Relaxed surfaces of Ca3Ga3N5 (P-1)

Miller indices refer to the conventional cell with roughly a = 5.8 Å, b = 6.8 Å, c = 8.4 Å, alpha = 107.4°, beta = 105.8°, gamma = 95.2°. A slab's termination, or an adsorbate's site, needn't be the most stable one. Unless it was free, the lattice is the bulk crystal's, which may come from another functional.

A (111) slab (24 Ca, 24 Ga and 40 N atoms), relaxed in PBEsol:
88
Lattice="9.3629 0 0 3.6818 10.8446 0 0 0 26.7593" pbc="T T F"
Ca 1.211 1.133 7.774
Ca 9.394 4.42 8.145
Ga 8.44 10.225 8.314
N 1.914 3.253 8.434
N 3.403 0.655 8.49
Ga 3.612 2.52 8.534
N 10.597 6.702 8.548
Ca 12.078 8.702 8.457
Ga 8.856 7.149 8.57
N 10.239 10.336 8.67
N 7.685 8.552 8.851
Ca 3.078 5.405 9.033
N 7.573 5.694 9.07
N 4.435 7.33 9.092
N 8.235 2.675 9.199
N 4.934 3.561 9.329
Ga 7.744 0.846 9.359
Ga 6.28 7.075 9.412
N 3.859 10.784 9.401
Ga 6.833 3.907 9.606
Ca 5.998 9.845 10.039
Ca 1.03 2.402 10.572
Ca 5.1 1.23 10.766
Ca 9.91 9.063 10.754
Ga 4.129 7.361 11.022
Ga 4.637 4.034 11.2
Ga 12.631 10.459 11.302
N 7.187 0.46 11.426
Ca 8.329 5.77 11.417
N 6.091 7.539 11.392
N 6.488 4.159 11.659
N 3.523 5.549 11.692
N 12.296 8.645 11.816
N 7.648 10.407 11.833
N 3.429 2.648 12.006
N 9.78 4.083 12.141
N 0.884 0.623 12.316
Ca 7.929 2.503 12.37
Ga 7.366 8.599 12.407
Ga 2.308 4.16 12.548
N 9.166 7.746 12.483
Ga 2.816 0.863 12.665
Ca 11.352 6.959 13.083
Ca 5.694 5.847 13.202
Ca 10.281 10.194 13.557
Ca 4.623 9.082 13.676
Ga 9.478 4.333 14.094
Ga 0.622 1.036 14.211
N 6.809 8.295 14.276
Ca 4.364 2.693 14.39
N 2.046 4.574 14.443
Ga 8.609 7.442 14.352
N 2.513 1.113 14.619
N 8.864 2.548 14.753
N 8.327 5.634 14.926
N 3.679 7.396 14.944
N 5.805 1.037 15.1
N 12.452 10.492 15.067
N 5.106 4.736 15.334
Ca 7.646 10.271 15.342
N 9.884 8.502 15.367
Ga 3.344 5.582 15.457
Ga 7.657 1.162 15.559
Ga 11.846 8.679 15.738
Ca 7.193 3.966 15.993
Ca 6.065 6.977 16.005
Ca 1.9 2.794 16.187
Ca 9.977 6.196 16.72
Ga 5.46 1.289 17.153
Ga 9.695 8.966 17.347
N 7.359 1.635 17.431
Ga 4.55 4.35 17.4
N 2.753 5.257 17.359
N 4.058 2.521 17.56
N 11.54 8.71 17.668
N 8.402 10.347 17.689
Ca 12.897 10.635 17.726
N 8.29 7.489 17.908
N 5.736 5.705 18.089
Ga 8.681 2.676 18.225
Ga 7.119 8.891 18.189
N 5.378 9.338 18.211
N 1.016 1.944 18.325
N 8.891 4.542 18.27
Ca 3.898 7.339 18.302
Ga 7.535 5.816 18.445
Ca 2.9 0.776 18.614
Ca 1.719 4.063 18.985

A (10-1) slab (12 Ca, 12 Ga and 20 N atoms), relaxed in PBEsol:
44
Lattice="6.8161 0 0 -2.9875 8.2291 0 0 0 25.2582" pbc="T T F"
Ca 2.795 7.003 7.696
N 4.428 0.782 7.875
Ga 3.602 2.457 7.962
N 4.021 4.33 8.126
Ca -0.557 3.939 8.667
N 1.018 5.802 8.796
Ca -0.344 7.801 8.804
N 1.969 2.541 8.987
Ga 2.373 4.442 9.174
N -2.708 8.075 9.268
Ga 5.366 0.793 9.6
Ga 0.879 1.549 10.213
N -0.867 2.459 10.49
Ga 1.05 6.166 10.763
N 1.388 8.108 11.006
Ca 3.601 2.643 11.134
Ca 4.045 6.624 11.115
N 2.401 4.811 11.167
N -0.607 6.132 11.767
N 1.561 1.263 11.99
Ga -0.174 8.041 12.194
Ca -0.104 3.826 12.328
Ca 5.881 0.777 12.93
Ga 2.963 4.791 13.064
N 4.216 3.34 13.268
N 3.397 6.701 13.492
Ca 2.176 1.96 14.124
Ca -1.256 6.209 14.143
N 0.388 8.021 14.091
N 1.401 4.724 14.253
Ga 1.739 6.666 14.496
N -0.173 2.144 14.768
Ga 4.898 3.054 15.045
Ga 0.411 3.811 15.659
N -1.319 4.758 15.99
Ga 3.403 0.161 16.085
N 3.808 2.062 16.271
Ca 3.134 5.031 16.454
N 1.772 7.03 16.462
Ca 6.334 0.665 16.591
N 1.756 0.273 17.133
Ga 2.174 2.146 17.296
N 1.349 3.822 17.383
Ca -0.006 5.829 17.562

A (-121) slab (24 Ca, 24 Ga and 40 N atoms), relaxed in PBEsol:
88
Lattice="8.7546 0 0 -2.3555 12.7762 0 0 0 25.1219" pbc="T T F"
N 6.866 7.522 7.637
Ca 0.972 11.549 7.649
Ga 5.052 7.084 7.748
Ga -1.647 9.324 7.87
N 5.992 10.845 8.225
Ga 3.198 4.569 8.255
N 4.978 5.204 8.3
Ca 7.22 0.286 8.376
N 1.384 4.981 8.374
Ca 7.664 5.436 8.41
Ca 1.017 2.587 8.496
N 7.321 2.709 8.522
N 3.553 7.855 8.494
N 1.825 0.327 8.847
N -0.012 9.868 8.821
Ca 1.331 7.74 8.939
N 2.643 12.415 8.886
N 3.674 2.83 8.991
Ga 5.549 3.409 9.068
Ga -1.301 11.413 9.34
Ga 3.562 0.975 9.395
Ca 4.278 9.822 9.356
Ga 1.134 4.836 10.332
Ca 4.254 6.457 10.336
Ga 7.593 2.562 10.468
N -0.224 6.327 10.571
Ga 3.235 12.668 10.739
Ca -1.311 8.536 10.903
N 7.372 0.641 11.032
N 0.635 3.092 10.96
N 5.974 3.556 11.035
Ca 1.089 10.806 11.06
N -1.483 11.131 11.242
N 3.954 0.72 11.38
Ca 1.204 0.895 11.404
N 5.119 8.297 11.351
N 1.603 8.624 11.529
Ca 3.628 3.27 11.59
N 2.566 5.426 11.567
N 3.649 10.965 11.604
Ga 1.176 6.809 11.916
Ga 5.469 11.62 11.887
Ga 3.415 9.057 11.983
Ca 7.259 5.091 12.198
Ca 6.148 1.931 12.924
Ga -1.119 10.74 13.139
Ga 3.476 0.213 13.206
Ga 5.582 8.177 13.235
Ca 1.024 3.752 13.532
N -1.352 8.833 13.518
N 2.086 1.595 13.555
N 0.693 11.174 13.593
Ca 3.448 6.126 13.717
N 0.697 6.302 13.742
N 5.932 11.5 13.771
N 3.779 8.666 13.88
N 7.432 3.465 14.086
N 6.034 6.38 14.09
Ca 1.207 8.991 14.062
N 4.017 3.929 14.162
Ca 3.607 11.261 14.219
Ga -0.939 7.13 14.383
N 4.876 0.694 14.551
Ga 5.814 4.459 14.654
Ca 0.398 0.564 14.786
Ga 3.518 2.185 14.79
Ga 1.09 6.047 15.727
Ga 3.598 8.384 15.782
Ca 6.773 9.976 15.766
Ga 7.858 3.613 16.054
N 0.978 4.191 16.131
N -0.346 7.382 16.236
Ca 0.965 12.058 16.183
N 2.827 6.695 16.275
N 2.308 9.93 16.3
N 6.086 4.313 16.6
Ca 3.635 4.434 16.626
N -1.257 11.943 16.628
Ca 5.743 1.585 16.712
N 3.268 2.04 16.748
Ca 6.187 6.735 16.746
N -0.326 1.818 16.822
Ga 1.454 2.452 16.867
N 5.059 8.952 16.897
Ga 3.943 10.474 17.252
Ga 5.999 12.714 17.374
Ca 1.324 8.249 17.473
N 4.185 12.276 17.485

A (01-1) slab (12 Ca, 12 Ga and 20 N atoms), relaxed in PBEsol:
44
Lattice="5.8414 0 0 2.9397 8.5998 0 0 0 26.2882" pbc="T T F"
Ca 5.591 1.229 7.736
Ga 6.322 4.517 8.132
N 1.763 0.598 8.168
Ga 5.984 7.909 8.278
N 5.401 6.145 8.499
N 2.199 4.53 8.625
N 5.035 3.288 8.782
Ca 2.835 2.392 9.063
Ga 3.919 5.053 9.121
N 7.582 8.324 9.263
Ca 3.899 7.958 10.128
Ca 7.18 6.017 10.354
Ga 4.178 0.394 11.035
N 3.554 5.646 10.956
Ca 5.411 3.022 11.167
N 3.15 2.034 11.357
N 5.901 0.717 11.984
N 5.852 7.802 11.96
Ga 4.895 6.134 12.203
N 6.431 4.828 12.313
Ga 2.022 0.886 12.454
Ca 2.745 3.9 12.713
Ca 7.763 6.821 13.575
Ga 5.546 1.236 13.835
N 4.077 5.894 13.975
Ga 5.613 4.588 14.085
N 1.668 1.405 14.304
N 4.656 2.919 14.328
N 4.418 0.087 14.931
Ca 5.097 7.699 15.121
Ga 3.391 1.728 15.253
N 6.954 5.075 15.332
Ca 3.328 4.704 15.935
Ca 6.609 2.763 16.16
N 2.926 2.397 17.025
Ga 6.589 5.668 17.168
Ca 7.673 8.33 17.225
N 5.473 7.433 17.507
N 2.468 6.192 17.663
N 5.107 4.576 17.789
Ga 4.524 2.812 18.01
N 5.805 1.523 18.121
Ga 4.186 6.204 18.156
Ca 1.977 0.892 18.552

A (1-20) slab (24 Ca, 24 Ga and 40 N atoms), relaxed in PBEsol with the first 34 atoms held:
88
Lattice="8.3535 0 0 -3.0766 11.8715 0 0 0 27.0521" pbc="T T F"
N 3.442 3.705 11.412
Ga 3.103 5.689 11.351
Ca 3.114 1.359 11.634
Ga 3.145 10.385 11.745
N 5.284 0.28 11.895
N -0.817 7.712 11.905
N 7.097 4.563 12.134
N 1.768 9.003 12.125
Ga 6.159 6.33 12.285
Ca 0.913 3.485 12.396
N 0.585 1.138 12.617
Ga -2.152 11.026 12.678
N 1.877 5.866 12.837
N 4.671 9.905 12.792
Ga 0.776 7.48 12.996
Ca 3.667 7.896 13.32
Ca 6.732 1.139 13.497
Ca 0.94 10.851 13.555
Ca 4.005 4.094 13.732
Ga 6.896 4.51 14.056
N 5.796 6.124 14.215
N 3.001 2.085 14.26
Ga 1.471 0.964 14.374
N -1.266 10.852 14.435
Ca -1.594 8.505 14.656
Ga 1.513 5.66 14.768
N 5.905 2.987 14.927
N 0.576 7.427 14.918
N 0.136 4.278 15.147
N 2.388 11.71 15.157
Ga 4.528 1.605 15.307
Ca 4.558 10.631 15.418
N 4.23 8.285 15.64
Ga 4.57 6.301 15.701
Ca 1.951 1.671 7.809
N 3.582 3.662 7.958
Ca -1.168 7.638 7.984
N -2.147 11.539 8.291
Ga 4.675 2.267 8.376
N 5.001 8.306 8.394
Ga 4.947 10.169 8.415
Ca 4.488 5.967 8.483
Ga -0.756 3.562 8.821
N 6.857 5.287 8.833
N 3.768 0.649 9.018
N 0.202 9.09 9.129
Ga -0.523 10.931 9.146
N 6.341 2.072 9.205
Ca 2.51 8.4 9.409
N 0.876 2.913 9.523
Ga 2.457 4.016 9.492
N 2.287 5.973 9.601
N 3.585 10.637 9.791
Ga 5.432 0.275 9.935
Ca -0.066 0.794 10.224
Ca 0.103 5.899 10.5
Ca 5.564 3.912 10.649
Ca 5.647 8.779 10.81
Ga 0.134 9.24 11.061
N -0.915 10.853 11.189
N 4.633 6.794 11.301
N 3.039 5.196 15.751
N 0.234 1.136 15.863
Ga 7.538 2.75 15.992
Ca 2.026 3.211 16.243
Ca 2.108 8.078 16.403
Ca -0.784 6.091 16.552
Ca -0.615 11.196 16.828
Ga 2.241 11.715 17.117
N 4.087 1.353 17.261
N 5.385 6.017 17.451
N -1.557 9.076 17.529
Ca 5.163 3.59 17.643
Ga 5.215 7.974 17.56
N 1.331 9.918 17.847
Ga -0.158 1.059 17.906
N 7.47 2.9 17.923
N 3.905 11.341 18.034
N 0.816 6.703 18.219
Ga 0.075 8.428 18.231
Ga 2.725 1.821 18.637
Ca 3.184 6.023 18.569
N 2.671 3.684 18.658
Ga 2.998 9.723 18.676
N 1.466 0.451 18.761
Ca 0.487 4.352 19.068
N 4.091 8.328 19.094
Ca -2.632 10.319 19.243

A (100) slab (12 Ca, 12 Ga and 20 N atoms), relaxed in PBEsol:
44
Lattice="6.8161 0 0 -2.4678 7.9806 0 0 0 24.9231" pbc="T T F"
N 2.813 2.802 7.475
Ca 0.148 1.118 7.868
Ca 0.288 6.939 8.097
N 4.718 0.415 8.213
Ga 1.552 3.793 8.32
Ca 4.554 4.229 8.391
N -2.032 6.6 8.399
Ga 3.443 1.648 8.869
N -0.172 3.301 8.924
Ga 2.982 6.916 9.135
N 1.707 5.443 9.335
N 1.951 0.682 9.854
Ga -1.583 7.107 10.285
N 3.883 2.796 10.499
Ga 0.286 4.503 10.474
Ca 5.972 1.831 10.735
N 3.46 7.411 11.056
Ga 2.288 2.017 11.263
N -0.809 5.758 11.366
Ca 1.099 7.366 11.532
Ca 3.53 4.861 11.581
N 0.882 3.218 11.881
N 2.426 1.026 13.042
Ca 4.127 7.363 13.342
Ca -0.258 4.858 13.392
N 1.65 6.466 13.557
Ga 1.021 2.226 13.66
N 4.198 4.813 13.867
Ca 4.153 2.413 14.188
N 6.242 1.447 14.424
Ga 0.555 7.721 14.449
Ga 2.424 5.118 14.638
N 1.358 3.562 15.069
N -0.865 6.782 15.588
Ga 4.675 5.309 15.789
N 3.481 0.943 15.999
Ga -0.134 2.596 16.054
Ca 5.571 0.015 16.532
N 2.873 5.624 16.524
Ga 1.757 0.45 16.603
N 5.407 3.828 16.71
Ca 0.553 5.285 16.826
Ca 3.161 3.126 17.055
N 0.496 1.441 17.448

A (11-1) slab (18 Ca, 18 Ga and 30 N atoms), relaxed in PBEsol:
66
Lattice="8.7546 0 0 -4.0879 8.1171 0 0 0 27.3261" pbc="T T F"
N -0.346 6.603 7.375
Ga 1.392 5.917 7.786
Ca -3.479 6.962 7.802
Ga -1.056 5.003 7.988
N 3.184 6.151 7.96
N 0.606 4.138 8.437
Ga 1.062 2.359 8.499
N 6.013 4.489 8.556
Ca 3.746 4.048 8.732
Ca 3.752 0.043 9.011
N -0.133 0.964 8.957
N 2.605 2.074 9.64
Ca 7.167 2.722 9.9
Ca 3.195 7.201 10.022
N -2.256 7.152 10.228
Ga 5.872 5.288 10.359
Ga 1.184 0.815 10.459
N 0.98 6.866 10.509
N 4.066 4.93 10.921
Ca 1.134 4.378 11.007
Ga -0.74 6.522 11.312
N -1.267 4.673 11.386
N 5.982 1.777 11.65
Ca 3.587 2.434 11.893
Ga 1.314 8.086 12.025
N 0.693 1.505 12.142
Ga 3.54 5.653 12.619
Ga 7.62 1.251 12.691
N 2.978 7.486 12.919
N -0.425 7.734 12.877
Ca 6.206 3.782 13.092
N 2.137 4.39 13.206
Ca -2.843 7.407 13.155
N 4.885 5.493 14.12
Ca 1.111 2.476 14.171
Ca 0.816 6.101 14.234
N 7.447 2.149 14.449
N 4.045 2.397 14.407
Ga 3.49 0.515 14.635
Ga 3.482 4.23 14.707
N 1.663 0.261 15.184
Ga 5.708 1.798 15.302
Ca 3.435 7.449 15.433
N 1.04 8.106 15.676
N -0.466 5.21 15.94
Ga -0.993 3.361 16.014
Ca 5.888 5.505 16.319
N 2.956 4.953 16.405
N 6.042 3.017 16.817
Ga 1.172 0.951 16.867
Ga 1.15 4.595 16.967
N 0.524 2.731 17.098
Ca 3.828 2.682 17.304
Ca -0.145 7.161 17.426
N 4.417 7.809 17.686
Ca 7.358 1.723 18.315
N 2.489 0.802 18.369
Ca 3.276 5.835 18.594
N 1.01 5.394 18.77
Ga -2.795 7.524 18.827
N -2.339 5.745 18.889
Ga -0.677 4.88 19.338
N 3.838 3.732 19.366
Ca 1.747 2.922 19.524
Ga 5.63 3.966 19.54
N -1.387 3.28 19.951

A (01-2) slab (18 Ca, 18 Ga and 30 N atoms), relaxed in PBEsol with the first 24 atoms held:
66
Lattice="5.8414 0 0 -2.2954 13.2574 0 0 0 26.3125" pbc="T T F"
Ga -0.298 11.692 11.062
Ca 1.312 3.902 11.38
N 1.782 6.387 11.606
N 3.491 3.394 11.944
Ca 3.96 5.88 12.17
Ga 3.276 11.347 12.489
Ca -0.082 8.995 12.556
Ca 2.689 0.912 12.739
N 0.584 2.023 12.717
N 2.183 9.841 13.011
N -0.606 11.384 12.958
Ga 4.884 3.215 13.225
Ga 1.278 6.241 13.445
N 2.36 12.685 13.589
N 0.011 4.776 13.832
Ga 1.093 11.22 13.976
Ga 5.624 0.988 14.196
N 0.188 7.62 14.41
N 2.977 6.077 14.463
N 4.082 2.181 14.704
Ca 1.978 3.292 14.682
Ga -0.905 6.114 14.932
Ca 2.453 8.466 14.865
Ca -1.589 11.582 15.251
Ca 1.875 9.471 7.554
N 2.057 11.847 7.779
N 3.966 9.086 8.249
Ca -1.548 11.359 8.298
Ca 3.271 1.098 8.455
Ga 0.478 3.519 8.803
Ca 3.435 6.703 8.818
N 1.247 7.672 8.904
N 2.265 3.324 9.093
N 5.093 2.158 9.168
Ga -0.367 8.81 9.368
Ga 1.805 11.738 9.619
N -0.549 4.95 9.663
Ga 3.927 3.515 10.021
Ga 0.416 6.543 10.241
N 0.627 10.251 10.206
N 3.583 11.659 10.62
N 0.793 13.21 10.553
N -1.145 7.683 10.847
Ca 2.607 8.882 10.755
Ca 5.421 0.777 10.934
N 1.184 0.8 15.466
Ca 3.357 0.27 15.862
N 0.603 11.104 15.867
Ca 5.112 3.398 16.423
Ga 2.759 5.748 16.437
Ca -0.233 8.65 16.6
N 4.642 5.773 16.829
N 3.526 9.662 16.853
N 1.598 4.239 17
Ga 2.009 10.959 17.195
Ga 0.721 0.707 17.292
N 1.69 7.115 17.314
Ga 0.479 5.705 17.625
N 2.997 12.526 17.712
Ga 2.354 8.661 18.077
N 2.396 0.542 18.334
N 5.472 2.056 18.299
Ca -0.717 11.341 18.43
Ga 4.231 0.656 18.539
N 1.019 9.895 18.507
Ca 1.704 2.799 18.808

A (01-3) slab (36 Ca, 36 Ga and 60 N atoms), relaxed in PBEsol:
132
Lattice="5.8414 0 0 -1.689 19.2287 0 0 0 30.5271" pbc="T T F"
Ca 3.592 6.989 7.363
Ga 4.946 3.666 7.999
N -0.266 7.765 8.044
N 3.813 2.103 8.05
Ga 0.979 9.179 8.082
Ca 2.487 15.294 8.118
Ga 3.35 0.144 8.233
N 2.744 8.835 8.407
N 3.804 5.044 8.613
N 4.543 14.751 8.583
Ca 4.035 12.366 8.684
N 2.98 18.066 8.692
Ca -0.034 1.039 8.818
N 0.782 3.692 8.785
Ga 2.671 3.45 8.958
N 1.857 13.25 8.991
N 0.078 19.123 8.977
N -0.043 10.477 9.086
Ca -0.765 17.026 9.116
Ga 4.49 8.971 9.229
Ca 0.157 6.056 9.537
Ga 0.239 14.27 9.587
Ga 1.022 11.848 10.046
N 1.229 15.798 10.389
Ga 2.44 17.372 10.443
Ga 0.615 3.288 10.684
Ca 1.961 8.958 10.747
N -0.531 12.905 10.848
Ca 2.198 0.796 10.959
N 2.56 3.248 10.954
N 4.159 8.407 11.049
Ca 3.26 14.191 11.003
N 5.667 1.597 11.187
Ca 3.29 5.714 11.307
N 2.326 11.307 11.355
N 4.173 16.839 11.456
N 1.232 6.878 11.571
N 5.319 4.358 11.787
Ca 4.547 10.826 11.775
Ga 0.308 16.699 11.87
N 1.472 18.24 11.939
Ga 4.196 2.752 11.961
Ga -0.347 7.963 12.303
Ca 3.588 19.006 12.515
Ca 0.572 13.681 12.777
Ga 0.424 5.638 12.853
Ga 1.869 10.834 13.145
Ga 3.89 16.079 13.238
N 0.64 9.296 13.293
Ca 1.313 2.776 13.408
N 2.811 14.479 13.425
N 4.699 6.66 13.575
N 3.546 2.22 13.689
N 0.016 15.977 13.678
Ca 2.606 7.736 13.804
N 1.775 5.148 14.098
N 3.575 10.472 14.122
Ca 0.953 18.578 14.188
N 0.642 0.626 14.372
N 0.777 12.007 14.359
Ca 3.966 4.588 14.554
Ga -0.31 10.418 14.581
Ga 1.713 15.572 14.652
N 3 17.098 14.674
Ga 4.872 1.695 14.955
Ca 3.049 12.721 14.988
Ca -0.071 7.509 15.539
Ga 3.947 18.535 15.572
N -0.023 3.132 15.853
Ga 1.265 4.659 15.875
Ga 3.287 9.812 15.946
Ca -0.989 15.642 15.974
N 4.024 0.376 16.155
N 2.2 8.224 16.168
Ca 2.025 1.653 16.34
N -0.598 9.759 16.405
N 1.202 15.083 16.429
Ca 0.371 12.495 16.723
N 2.961 4.253 16.849
N -0.568 18.01 16.838
N 4.12 13.57 16.952
N 0.166 5.752 17.102
Ca 1.665 17.455 17.119
N 2.338 10.935 17.234
Ga 4.929 4.151 17.289
Ga 1.108 9.396 17.383
Ga 2.553 14.592 17.674
Ca 2.405 6.549 17.75
Ca 5.231 1.224 18.012
Ga 3.325 12.268 18.224
N 1.505 1.99 18.588
Ga -1.218 17.478 18.566
Ga 2.669 3.531 18.657
N 3.499 15.872 18.74
Ca 4.272 9.405 18.753
N 1.746 13.352 18.957
N 4.646 3.391 19.071
N 0.652 8.923 19.172
Ca -0.312 14.516 19.22
N 3.152 18.633 19.341
Ca -0.282 6.039 19.524
N 4.66 11.823 19.478
Ca 2.469 0.206 19.568
N 0.417 16.983 19.573
N 3.509 7.325 19.679
Ca 1.016 11.272 19.78
Ga 2.362 16.943 19.843
Ga 0.538 2.858 20.084
N 1.749 4.433 20.139
Ga 1.955 8.382 20.482
Ga 2.738 5.96 20.94
Ca 2.821 14.174 20.99
Ga 4.329 11.26 21.298
Ca 3.742 3.205 21.411
N 3.02 9.753 21.442
N 2.9 1.108 21.55
N 1.12 6.98 21.536
Ga 0.307 16.78 21.569
N 2.196 16.538 21.742
Ca 3.011 19.191 21.709
N -0.003 2.164 21.835
Ca 4.784 7.865 21.843
N 4.276 5.479 21.944
N -0.827 15.187 21.914
N 0.234 11.395 22.12
Ga 1.317 0.858 22.294
Ca 0.49 4.936 22.41
Ga 1.998 11.051 22.445
N 3.243 12.465 22.484
Ga 3.873 16.564 22.528
N -0.836 18.128 22.477
Ca -0.615 13.241 23.164

A (001) slab (12 Ca, 12 Ga and 20 N atoms), relaxed in PBEsol:
44
Lattice="5.8414 0 0 -0.6064 6.789 0 0 0 30.0194" pbc="T T F"
N 0.098 0.087 7.731
Ga 4.903 1.583 7.952
Ca -0.287 4.831 8.454
N 3.212 1.756 8.606
Ga 1.519 0.884 8.767
N 0.343 2.575 9.143
Ca 2.446 3.532 9.85
Ca 4.148 0.133 10.204
N 1.299 6.421 10.302
N 4.375 4.698 10.481
Ga 5.32 2.97 10.852
Ga 0.177 5.376 11.421
N 4.038 1.972 11.882
N 1.063 3.632 11.964
Ca 1.797 1.301 12.174
Ca 3.203 4.526 12.727
N 5.185 6.133 12.982
Ga 4.569 0.851 13.339
N 2.857 0.128 14.07
Ca 0.028 3.702 14.166
Ga 0.293 6.711 14.562
N 5.687 1.499 14.906
N 3.625 4.021 15.114
Ga 2.571 5.598 15.458
Ca 3.442 1.818 15.854
N 0.613 5.392 15.95
Ga 4.742 4.669 16.681
N 3.52 6.176 17.038
Ca 0.268 0.994 17.293
Ca 1.673 4.219 17.845
N 2.407 1.888 18.055
N 5.273 3.547 18.138
Ga 3.293 0.144 18.599
Ga 3.992 2.55 19.168
N 4.937 0.822 19.538
N 1.565 5.888 19.717
Ca 5.164 5.387 19.815
Ca 1.024 1.988 20.169
N 3.127 2.945 20.876
Ga 1.951 4.636 21.253
N 0.258 3.764 21.413
Ca 3.758 0.689 21.566
Ga 4.409 3.937 22.067
N 3.372 5.433 22.288

A (21-1) slab (24 Ca, 24 Ga and 40 N atoms), relaxed in PBEsol:
88
Lattice="9.0883 0 0 0.6767 12.7816 0 0 0 25.0589" pbc="T T F"
Ca 1.368 2.55 7.322
N 1.635 0.279 7.824
N 3.628 9.831 7.838
Ga 3.615 11.633 7.895
Ca 7.282 4.216 7.999
Ca 5.087 8.088 8.068
N 8.334 2.241 8.255
Ga 8.919 0.469 8.42
N 7.794 6.389 8.354
Ga 8.094 8.228 8.381
N 6.82 9.566 8.498
N 2.963 3.017 8.852
Ga 2.336 8.966 8.935
N 2.958 7.073 9.055
Ga 2.853 1.13 9.208
N 4.814 12.523 9.185
Ca 6.102 1.03 9.347
N 9.55 9.042 9.351
Ca 4.029 5.011 9.522
Ga 8.119 10.451 9.641
N 8.655 12.296 9.708
Ca 0.768 6.372 9.762
N 6.34 4.333 9.999
Ca 5.203 10.358 10.029
Ga 6.929 6.173 10.158
Ca 1.917 11.598 10.468
N 5.471 7.415 10.618
Ca 8.538 2.626 10.749
Ga 2.292 3.131 10.722
Ga 3.573 7.729 10.829
N 1.805 1.243 10.906
N 3.034 9.6 10.861
N 0.927 4.433 11.104
N 8.165 6.958 11.531
N 7.282 10.177 11.497
Ga 5.611 3.6 11.601
N 6.192 1.698 11.662
Ga 6.801 8.309 11.736
N 3.72 3.94 11.818
Ca 0.737 8.76 11.875
Ca 8.118 12.368 12.084
Ca 3.996 0.815 12.191
Ga 2.262 5.17 12.36
N 2.765 7.001 12.409
Ga 1.158 0.771 12.699
N 1.332 11.722 12.65
Ca 8.512 5.126 12.867
Ca 5.067 6.355 12.975
N 8.789 2.001 13.241
Ca 3.36 9.963 13.184
Ga 6.385 10.413 13.323
N 6.317 4.243 13.397
Ga 6.897 2.341 13.458
N 5.021 11.765 13.528
N 5.903 8.545 13.562
N 2.493 1.508 13.955
N 1.615 4.698 14.153
N 1.063 9.123 14.198
Ga 9.612 10.994 14.23
Ga 1.128 2.811 14.337
Ca 3.971 3.316 14.31
N 7.714 11.308 14.44
Ca 2.18 7.125 14.591
Ga 6.256 12.549 14.901
Ca 7.982 8.365 15.029
N 6.168 1.608 15.06
Ca 3.329 12.351 15.297
N 4.53 6.427 15.351
Ga 5.066 8.272 15.418
Ca 8.479 0.931 15.537
Ca 6.406 4.911 15.712
N 3.635 9.68 15.708
Ga 0.567 4.811 15.851
N 8.372 6.199 15.874
N 1.139 11.65 16.004
Ga 1.76 9.757 16.124
N 0.457 2.924 16.206
Ga 3.589 5.473 16.639
N 6.365 9.157 16.561
Ga 5.091 10.495 16.678
N 5.391 12.334 16.705
N 4.174 3.7 16.803
Ca 8.098 10.635 16.991
Ca 5.227 1.725 17.06
N 1.785 5.662 17.235
Ga 0.482 7.089 17.163
N 9.557 8.891 17.221
Ca 2.052 3.391 17.737

A (1-22) slab (30 Ca, 30 Ga and 50 N atoms), relaxed in PBEsol with the first 38 atoms held:
110
Lattice="9.0883 0 0 0.5177 12.9812 0 0 0 27.9579" pbc="T T F"
N 7.387 0.007 11.839
Ca 4.654 8.888 11.939
Ca 7.132 2.587 12.111
N 1.939 4.253 12.132
Ca 9.007 5.687 12.196
Ga 6.015 12.727 12.154
Ga 2.784 6.043 12.312
Ga 1.074 2.491 12.591
Ga 9.208 11.908 12.826
Ga 7.499 8.356 13.105
Ca 1.276 8.712 13.221
Ga 4.268 1.672 13.263
N 8.344 10.146 13.285
Ca 3.151 11.812 13.306
Ca 5.629 5.51 13.479
N 2.378 1.411 13.578
N 5.113 3.286 13.806
N 8.759 2.417 13.918
N 3.4 9.523 13.907
N 8.723 7.073 14.04
N 5.511 12.948 14.051
N 3.281 6.204 14.152
N 6.015 8.079 14.38
Ca 2.765 3.979 14.479
Ca 7.118 0.778 14.737
Ga 4.125 7.818 14.695
Ca 5.76 10.659 14.652
N 0.568 12.325 14.673
Ga 0.895 1.134 14.853
Ga 8.791 10.563 15.132
Ga 7.319 6.999 15.367
Ga 5.609 3.447 15.645
Ca 8.475 3.803 15.762
N 6.454 5.237 15.826
Ca 1.262 6.903 15.847
Ga 2.896 9.744 15.803
Ca 3.739 0.601 16.019
N 1.006 9.483 16.119
N 6.372 10.515 7.367
Ga 4.99 11.589 7.603
Ca 4.902 4.825 8.082
Ca 5.217 8.225 8.14
N 3.203 6.729 8.167
Ga 7.961 11.263 8.204
Ga 2.041 5.31 8.436
Ca 8.591 2.353 8.454
N 7.86 0.079 8.716
N 6.547 6.409 8.839
N 6.52 3.183 8.902
N 3.996 12.394 8.882
N 3.032 3.761 9.117
N 0.302 4.787 9.126
N 8.764 9.848 9.058
Ca 5.672 1.143 9.249
Ca 1.723 10.609 9.424
Ga 7.441 4.754 9.476
Ca 8.679 7.614 9.496
N 3.732 9.276 9.681
Ga 3.012 7.438 9.982
Ga 4.452 10.935 10.082
Ga 1.475 3.711 10.273
Ga 8.722 0.207 10.477
Ca 2.57 0.775 10.587
N 0.509 2.03 10.719
Ga 6.145 6.559 10.751
Ca 4.481 3.821 10.981
Ca 7.557 10.375 11.015
N 4.301 6.451 11.216
N 1.553 7.298 11.294
N 7.022 8.172 11.291
N 4.728 1.435 11.37
N 1.509 11.968 11.382
N 6.932 4.871 11.47
N 5.291 11.066 11.702
N 3.621 11.405 16.256
N 1.461 4.619 16.488
N 3.665 8.055 16.588
N 7.402 10.503 16.575
N 1.371 1.318 16.666
N 6.84 2.192 16.664
N 4.092 3.039 16.742
Ca 1.354 12.096 16.942
Ca 3.912 5.669 16.977
Ga 2.249 2.931 17.207
N 7.884 7.46 17.239
Ca 5.824 8.715 17.371
Ga 8.759 9.283 17.481
Ga 6.918 5.779 17.685
Ga 4.459 11.536 17.876
Ga 5.381 2.052 17.976
N 4.661 0.214 18.277
Ca 8.803 1.876 18.462
Ga 0.952 4.736 18.482
Ca 7.188 11.862 18.533
Ca 2.721 8.347 18.709
N 8.091 4.702 18.832
N 5.361 5.729 18.841
N 9.235 12.623 18.9
N 1.846 3.081 19.118
N 1.873 6.307 19.056
N 4.915 10.077 19.076
N 0.533 9.411 19.241
Ga 6.352 4.18 19.522
Ca 8.89 7.137 19.504
Ca 3.176 1.265 19.818
N 5.19 2.761 19.791
Ga 0.95 11.208 19.754
Ca 3.491 4.665 19.876
Ga 3.921 10.882 20.355
N 2.539 11.956 20.591
